Relaxed surfaces of ZnLiP (F-43m)

Miller indices refer to the conventional cell with roughly a = 5.7 Å. A slab's termination, or an adsorbate's site, needn't be the most stable one. Unless it was free, the lattice is the bulk crystal's, which may come from another functional.

A (111) slab (5 Li, 5 P and 5 Zn atoms), relaxed in r2SCAN with the first 5 atoms held:
15
Lattice="4.0342 0 0 -2.0171 3.4938 0 0 0 28.8828" pbc="T T F"
Zn 0 2.329 11.971
Li 0 0 13.618
P 0 2.329 14.441
Zn 2.017 1.165 15.265
Li 0 2.329 16.912
Li 0 2.329 6.978
P 2.017 1.165 7.842
Zn 0 0 8.606
Li 2.017 1.165 10.268
P 0 0 11.209
P 2.017 1.165 17.853
Zn 0 0 18.598
Li 2.017 1.165 20.245
P 0 0 21.292
Zn 0 2.329 21.632

A (110) slab (8 Li, 8 P and 8 Zn atoms), relaxed in r2SCAN:
24
Lattice="4.0342 0 0 0 5.7053 0 0 0 28.1799" pbc="T T F"
Li 0 2.904 6.792
P 2.017 1.419 6.996
Zn 0 0.324 7.458
Zn 2.017 2.783 8.996
P 0 4.226 9.013
Li 2.017 5.636 9.094
P 2.017 1.403 11.075
Li 0 2.824 11.053
Zn 0 5.681 11.073
Zn 2.017 2.818 13.082
P 0 4.249 13.074
Li 2.017 5.67 13.086
P 2.017 1.397 15.106
Li 0 2.817 15.094
Zn 0 5.671 15.098
Zn 2.017 2.829 17.107
P 0 4.256 17.104
Li 2.017 5.676 17.127
Li 0 2.784 19.086
P 2.017 1.373 19.166
Zn 0 5.636 19.184
Zn 2.017 3.177 20.722
P 0 4.271 21.184
Li 2.017 0.051 21.388

A (331) slab (10 Li, 10 P and 10 Zn atoms), relaxed in r2SCAN with the first 12 atoms held:
30
Lattice="4.0342 0 0 2.0171 8.7924 0 0 0 26.4944" pbc="T T F"
Li 4.034 3.702 10.957
P 2.017 2.314 11.284
Zn 4.034 0.926 11.611
Li 2.017 6.941 12.266
P 4.034 5.553 12.593
Zn 2.017 4.165 12.92
Li 2.017 1.388 13.574
P 0 0 13.902
Zn 4.034 7.404 14.229
Li 4.034 4.628 14.883
P 2.017 3.239 15.211
Zn 4.034 1.851 15.538
Li 4.035 2.916 6.862
P 2.017 1.437 7.318
Zn 4.034 0.482 8
Li 2.018 5.955 8.225
P 4.034 4.635 8.66
Zn 2.017 3.256 8.952
Li 2.018 0.461 9.667
P 2.017 7.856 9.96
Zn 4.034 6.45 10.22
Li 2.017 7.752 16.108
P 4.034 6.435 16.621
Zn 2.017 5.02 16.952
Li 2.017 2.355 17.475
Zn 4.034 8.49 17.728
P 4.033 0.879 17.894
Zn 4.034 2.947 19.078
Li 4.034 5.608 19.078
P 2.017 4.141 19.222

A (211) slab (20 Li, 20 P and 20 Zn atoms), relaxed in r2SCAN with the first 24 atoms held:
60
Lattice="4.0342 0 0 0 19.7637 0 0 0 24.5413" pbc="T T F"
P 0 0.823 10.524
Zn 0 3.294 10.524
Li 0 8.235 10.524
P 0 10.705 10.524
Zn 0 13.176 10.524
Li 0 18.117 10.524
Zn 2.017 0 11.688
Li 2.017 4.941 11.688
P 2.017 7.411 11.688
Zn 2.017 9.882 11.688
Li 2.017 14.823 11.688
P 2.017 17.293 11.688
Li 0 1.647 12.853
P 0 4.117 12.853
Zn 0 6.588 12.853
Li 0 11.529 12.853
P 0 13.999 12.853
Zn 0 16.47 12.853
P 2.017 0.823 14.018
Zn 2.017 3.294 14.018
Li 2.017 8.235 14.018
P 2.017 10.705 14.018
Zn 2.017 13.176 14.018
Li 2.017 18.117 14.018
P 2.017 0.729 6.657
P 2.017 10.611 6.657
Li 2.017 8.095 6.79
Li 2.017 17.977 6.79
Zn 0 0.007 7.63
Zn 0 9.889 7.63
Zn 2.017 2.467 7.982
Zn 2.017 12.349 7.982
Li 0 5.066 8.144
P 0 7.486 8.139
Li 0 14.948 8.144
P 0 17.368 8.139
Li 2.017 9.77 9.193
Li 2.017 19.652 9.193
Zn 2.017 6.711 9.298
Zn 2.017 16.593 9.298
P 2.017 4.209 9.366
P 2.017 14.091 9.366
Li 0 4.904 15.153
P 0 7.426 15.229
Li 0 14.786 15.153
P 0 17.307 15.229
Zn 0 0.03 15.273
Zn 0 9.912 15.273
Zn 2.017 6.423 15.944
Zn 2.017 16.305 15.944
Li 2.017 1.49 16.384
P 2.017 4.134 16.405
Li 2.017 11.372 16.384
P 2.017 14.016 16.405
Zn 0 3.063 17.112
Zn 0 12.945 17.112
P 0 0.813 17.559
P 0 10.694 17.559
Li 2.017 0.166 18.592
Li 2.017 10.047 18.592
